Relaxed structures from a DFT study of the bcc Nb(110) / fcc Rh(111) junction

They can include metastable forms and reference structures, such as a clean host or a free molecule. Learned potentials proposed many of the starting structures, and made any amorphous part.

The stack (Nb45Rh55), relaxed in r2SCAN under constraints:
100
Lattice="4.6632 0 0 -2.3316 14.823 0 0 0 34" pbc="T T F"
Nb 2.332 0 6.5
Nb 0 1.647 6.5
Nb 2.332 3.294 6.5
Nb 0 4.941 6.5
Nb 2.332 6.588 6.5
Nb 0 8.235 6.5
Nb 2.332 9.882 6.5
Nb 0 11.529 6.5
Nb 2.332 13.176 6.5
Nb 0 0 8.844
Nb 2.332 1.647 8.844
Nb 0 3.294 8.844
Nb 2.332 4.941 8.844
Nb 0 6.588 8.844
Nb 2.332 8.235 8.844
Nb 0 9.882 8.844
Nb 2.332 11.529 8.844
Nb 0 13.176 8.844
Nb 2.297 0.004 11.181
Nb -0.017 1.655 11.19
Nb 2.339 3.3 11.194
Nb 0.029 4.943 11.19
Nb 2.369 6.589 11.186
Nb 0.028 8.235 11.19
Nb 2.338 9.877 11.193
Nb -0.018 11.521 11.19
Nb 2.297 13.173 11.181
Nb 4.536 0.003 13.488
Nb 2.264 1.648 13.511
Nb 0.022 3.289 13.524
Nb 2.433 4.934 13.511
Nb 0.132 6.59 13.502
Nb 2.431 8.247 13.51
Nb 0.02 9.891 13.523
Nb 2.264 11.531 13.51
Nb -0.127 13.176 13.488
Nb 2.549 6.591 15.825
Nb 2.122 13.197 15.844
Nb -0.21 14.807 15.844
Nb -0.12 1.612 15.878
Nb 2.365 3.276 15.898
Nb 0.169 4.947 15.852
Nb 0.168 8.236 15.853
Nb 2.364 9.906 15.899
Nb -0.12 11.57 15.879
Rh 1.088 6.592 18.012
Rh -1.031 13.314 18.031
Rh 1.301 14.693 18.031
Rh 1.278 1.236 18.093
Rh 3.428 5.253 18.062
Rh -1.236 7.931 18.062
Rh 1.278 11.947 18.094
Rh 3.549 2.58 18.177
Rh 1.139 3.932 18.163
Rh 1.139 9.251 18.163
Rh -1.114 10.603 18.178
Rh 4.314 1.188 20.347
Rh 1.921 5.246 20.346
Rh -0.418 6.593 20.326
Rh 1.922 7.94 20.347
Rh -0.349 11.998 20.347
Rh 1.984 13.337 20.321
Rh -0.348 14.673 20.321
Rh 1.965 2.538 20.367
Rh -0.392 3.893 20.369
Rh -0.392 9.293 20.37
Rh 1.965 10.648 20.367
Rh 2.741 1.203 22.54
Rh 0.402 2.555 22.549
Rh 2.724 3.907 22.548
Rh 0.388 5.253 22.54
Rh 2.718 6.594 22.534
Rh 0.388 7.936 22.54
Rh 2.725 9.282 22.548
Rh 0.402 10.635 22.548
Rh 2.741 11.986 22.54
Rh 0.414 13.333 22.531
Rh -1.918 14.678 22.532
Rh 1.178 1.206 24.7
Rh 3.509 2.553 24.7
Rh 1.178 3.901 24.7
Rh 3.509 5.248 24.7
Rh 1.178 6.596 24.7
Rh -1.154 7.943 24.7
Rh 1.178 9.291 24.7
Rh -1.154 10.638 24.7
Rh 1.178 11.986 24.7
Rh -1.154 13.333 24.7
Rh 1.178 14.681 24.7
Rh 4.286 1.206 26.892
Rh 1.954 2.553 26.892
Rh -0.377 3.901 26.892
Rh 1.954 5.248 26.892
Rh -0.377 6.596 26.892
Rh 1.954 7.943 26.892
Rh -0.377 9.291 26.892
Rh 1.954 10.638 26.892
Rh -0.377 11.986 26.892
Rh 1.954 13.333 26.892
Rh -0.377 14.681 26.892

The stack (Nb45Rh55), relaxed in r2SCAN under constraints:
100
Lattice="4.6632 0 0 -2.3316 14.823 0 0 0 34" pbc="T T F"
Nb 2.332 0 6.5
Nb 0 1.647 6.5
Nb 2.332 3.294 6.5
Nb 0 4.941 6.5
Nb 2.332 6.588 6.5
Nb 0 8.235 6.5
Nb 2.332 9.882 6.5
Nb 0 11.529 6.5
Nb 2.332 13.176 6.5
Nb 0 0 8.844
Nb 2.332 1.647 8.844
Nb 0 3.294 8.844
Nb 2.332 4.941 8.844
Nb 0 6.588 8.844
Nb 2.332 8.235 8.844
Nb 0 9.882 8.844
Nb 2.332 11.529 8.844
Nb 0 13.176 8.844
Nb -0.004 1.64 11.193
Nb 2.305 3.287 11.186
Nb -0.037 4.94 11.18
Nb 2.303 6.594 11.185
Nb -0.007 8.242 11.192
Nb 2.349 9.885 11.193
Nb 0.034 11.53 11.188
Nb 2.367 13.176 11.188
Nb 0.02 14.821 11.192
Nb 0.068 0.01 13.517
Nb 2.313 1.652 13.521
Nb -0.099 3.293 13.499
Nb 2.196 4.941 13.484
Nb -0.108 6.59 13.497
Nb 2.301 8.231 13.52
Nb 0.059 9.874 13.52
Nb 2.453 11.523 13.506
Nb 0.125 13.182 13.504
Nb -0.221 4.944 15.839
Nb 0.201 11.534 15.834
Nb 2.539 13.174 15.831
Nb 2.448 0.007 15.876
Nb -0.038 1.679 15.898
Nb 2.162 3.329 15.861
Nb 2.151 6.556 15.856
Nb -0.058 8.202 15.893
Nb 2.432 9.874 15.883
Rh 1.303 4.96 18.022
Rh -1.242 11.701 18.028
Rh 1.089 13.047 18.022
Rh 1.249 2.234 18.146
Rh 3.623 3.585 18.06
Rh 3.626 6.336 18.051
Rh 1.256 7.689 18.134
Rh 1.115 10.379 18.123
Rh -1.223 14.372 18.109
Rh 3.503 0.883 18.184
Rh -1.15 9.038 18.186
Rh 1.984 3.627 20.334
Rh -0.348 4.964 20.316
Rh 1.984 6.3 20.331
Rh 1.916 11.7 20.333
Rh -0.417 13.047 20.331
Rh 1.95 0.928 20.372
Rh -0.357 2.282 20.359
Rh -0.355 7.643 20.357
Rh 1.953 8.996 20.371
Rh -0.401 10.351 20.361
Rh 1.928 14.396 20.359
Rh 0.397 0.916 22.549
Rh 2.737 2.269 22.545
Rh 0.412 3.618 22.535
Rh 2.745 4.964 22.53
Rh 0.412 6.31 22.534
Rh 2.738 7.659 22.544
Rh 0.397 9.012 22.55
Rh 2.722 10.362 22.545
Rh 0.387 11.705 22.536
Rh -1.945 13.046 22.535
Rh 0.39 14.39 22.543
Rh 3.509 0.923 24.7
Rh 1.177 2.27 24.7
Rh 3.509 3.618 24.7
Rh 1.177 4.965 24.7
Rh 3.509 6.313 24.7
Rh 1.177 7.66 24.7
Rh -1.154 9.008 24.7
Rh 1.177 10.355 24.7
Rh -1.154 11.703 24.7
Rh 1.177 13.05 24.7
Rh -1.154 14.398 24.7
Rh 1.954 0.923 26.892
Rh 4.286 2.27 26.892
Rh 1.954 3.618 26.892
Rh -0.378 4.965 26.892
Rh 1.954 6.313 26.892
Rh -0.378 7.66 26.892
Rh 1.954 9.008 26.892
Rh -0.378 10.355 26.892
Rh 1.954 11.703 26.892
Rh -0.378 13.05 26.892
Rh 1.954 14.398 26.892

The stack (Nb45Rh53), relaxed in r2SCAN under constraints:
98
Lattice="4.6632 0 0 -2.3316 14.823 0 0 0 34" pbc="T T F"
Nb 2.332 0 6.5
Nb 0 1.647 6.5
Nb 2.332 3.294 6.5
Nb 0 4.941 6.5
Nb 2.332 6.588 6.5
Nb 0 8.235 6.5
Nb 2.332 9.882 6.5
Nb 0 11.529 6.5
Nb 2.332 13.176 6.5
Nb 0 0 8.844
Nb 2.332 1.647 8.844
Nb 0 3.294 8.844
Nb 2.332 4.941 8.844
Nb 0 6.588 8.844
Nb 2.332 8.235 8.844
Nb 0 9.882 8.844
Nb 2.332 11.529 8.844
Nb 0 13.176 8.844
Nb 2.293 -0.001 11.186
Nb -0.02 1.641 11.189
Nb 2.34 3.285 11.184
Nb 0.032 4.934 11.171
Nb 2.373 6.588 11.163
Nb 0.031 8.243 11.17
Nb 2.338 9.891 11.182
Nb -0.021 11.536 11.187
Nb 2.292 13.179 11.185
Nb 4.577 0.004 13.533
Nb 2.289 1.647 13.543
Nb 0.02 3.282 13.529
Nb 2.401 4.928 13.495
Nb 0.085 6.588 13.472
Nb 2.398 8.249 13.493
Nb 0.016 9.896 13.525
Nb 2.286 11.533 13.538
Nb -0.087 13.178 13.53
Nb 0.102 4.96 15.813
Nb 2.45 6.592 15.765
Nb 0.096 8.222 15.812
Nb 2.2 13.176 15.849
Nb 2.201 0.001 15.853
Nb -0.069 1.657 15.906
Nb 2.363 3.316 15.902
Nb 2.355 9.865 15.896
Nb -0.074 11.521 15.897
Rh 2.241 1.632 17.876
Rh 0.055 3.391 17.869
Rh 2.472 5.065 17.866
Rh 0.14 6.593 17.855
Rh 2.468 8.122 17.865
Rh 0.045 9.797 17.868
Rh 2.235 11.547 17.875
Rh -0.15 13.2 17.883
Rh 2.182 14.791 17.884
Rh 3.519 1.2 20.105
Rh 1.15 2.545 20.117
Rh 3.443 3.89 20.099
Rh 1.092 5.228 20.075
Rh 3.42 6.58 20.075
Rh 1.092 7.93 20.076
Rh -1.219 9.268 20.101
Rh 1.152 10.614 20.117
Rh -1.143 11.959 20.103
Rh 1.209 13.309 20.092
Rh -1.123 14.673 20.092
Rh 1.915 1.187 22.294
Rh 4.241 2.535 22.295
Rh 1.904 3.885 22.292
Rh -0.431 5.233 22.284
Rh 1.899 6.584 22.279
Rh -0.431 7.935 22.285
Rh 1.905 9.283 22.293
Rh -0.421 10.632 22.296
Rh 1.915 11.979 22.295
Rh -0.417 13.323 22.293
Rh 1.915 14.666 22.292
Rh 0.349 1.195 24.449
Rh 2.681 2.542 24.449
Rh 0.349 3.89 24.449
Rh 2.681 5.237 24.449
Rh 0.349 6.585 24.449
Rh 2.681 7.932 24.449
Rh 0.349 9.28 24.449
Rh 2.681 10.627 24.449
Rh 0.349 11.975 24.449
Rh -1.982 13.322 24.449
Rh 0.349 14.67 24.449
Rh 3.457 1.195 26.641
Rh 1.126 2.542 26.641
Rh 3.457 3.89 26.641
Rh 1.126 5.237 26.641
Rh 3.457 6.585 26.641
Rh 1.126 7.932 26.641
Rh -1.206 9.28 26.641
Rh 1.126 10.627 26.641
Rh -1.206 11.975 26.641
Rh 1.126 13.322 26.641
Rh -1.206 14.67 26.641

One of the parted halves (Nb45), relaxed in r2SCAN with the first 18 atoms held:
45
Lattice="4.6632 0 0 -2.3316 14.823 0 0 0 34" pbc="T T F"
Nb 2.332 0 6.5
Nb 0 1.647 6.5
Nb 2.332 3.294 6.5
Nb 0 4.941 6.5
Nb 2.332 6.588 6.5
Nb 0 8.235 6.5
Nb 2.332 9.882 6.5
Nb 0 11.529 6.5
Nb 2.332 13.176 6.5
Nb 0 0 8.844
Nb 2.332 1.647 8.844
Nb 0 3.294 8.844
Nb 2.332 4.941 8.844
Nb 0 6.588 8.844
Nb 2.332 8.235 8.844
Nb 0 9.882 8.844
Nb 2.332 11.529 8.844
Nb 0 13.176 8.844
Nb 2.333 0.001 11.17
Nb 0.005 1.648 11.171
Nb 2.335 3.293 11.171
Nb 0 4.94 11.171
Nb 2.329 6.587 11.17
Nb -0.003 8.234 11.17
Nb 2.329 9.882 11.17
Nb -0.002 11.529 11.17
Nb 2.33 13.176 11.17
Nb 0.002 0 13.517
Nb 2.341 1.647 13.518
Nb 0.008 3.294 13.518
Nb 2.33 4.94 13.517
Nb -0.008 6.587 13.518
Nb 2.327 8.234 13.517
Nb -0.002 9.881 13.515
Nb 2.329 11.528 13.516
Nb -0.005 13.176 13.517
Nb 0.018 1.645 15.753
Nb 2.346 3.294 15.754
Nb -0.005 4.94 15.754
Nb 2.318 6.587 15.753
Nb -0.006 8.235 15.753
Nb 2.337 9.881 15.753
Nb -0.004 11.527 15.752
Nb 2.324 13.175 15.753
Nb 0 14.821 15.754

One of the parted halves (Rh55), relaxed in r2SCAN with the first 22 atoms held:
55
Lattice="4.6632 0 0 -2.3316 14.823 0 0 0 34" pbc="T T F"
Rh 1.178 1.206 24.7
Rh 3.509 2.553 24.7
Rh 1.178 3.901 24.7
Rh 3.509 5.248 24.7
Rh 1.178 6.596 24.7
Rh -1.154 7.943 24.7
Rh 1.178 9.291 24.7
Rh -1.154 10.638 24.7
Rh 1.178 11.986 24.7
Rh -1.154 13.333 24.7
Rh 1.178 14.681 24.7
Rh 4.286 1.206 26.892
Rh 1.954 2.553 26.892
Rh -0.377 3.901 26.892
Rh 1.954 5.248 26.892
Rh -0.377 6.596 26.892
Rh 1.954 7.943 26.892
Rh -0.377 9.291 26.892
Rh 1.954 10.638 26.892
Rh -0.377 11.986 26.892
Rh 1.954 13.333 26.892
Rh -0.377 14.681 26.892
Rh 1.182 1.2 18.187
Rh 3.514 2.547 18.187
Rh 1.183 3.895 18.187
Rh 3.514 5.242 18.187
Rh 1.183 6.59 18.187
Rh -1.149 7.937 18.187
Rh 1.183 9.285 18.187
Rh -1.149 10.633 18.187
Rh 1.182 11.98 18.188
Rh -1.149 13.327 18.187
Rh 1.183 14.675 18.187
Rh 4.289 1.202 20.335
Rh 1.958 2.549 20.335
Rh -0.374 3.897 20.335
Rh 1.958 5.244 20.335
Rh -0.374 6.592 20.335
Rh 1.958 7.939 20.335
Rh -0.374 9.287 20.335
Rh 1.958 10.634 20.335
Rh -0.374 11.982 20.336
Rh 1.958 13.329 20.335
Rh -0.374 14.677 20.335
Rh 2.733 1.204 22.521
Rh 0.401 2.551 22.521
Rh 2.733 3.899 22.521
Rh 0.401 5.246 22.521
Rh 2.733 6.594 22.521
Rh 0.401 7.942 22.521
Rh 2.733 9.289 22.521
Rh 0.401 10.637 22.521
Rh 2.733 11.984 22.521
Rh 0.401 13.332 22.521
Rh -1.93 14.679 22.521
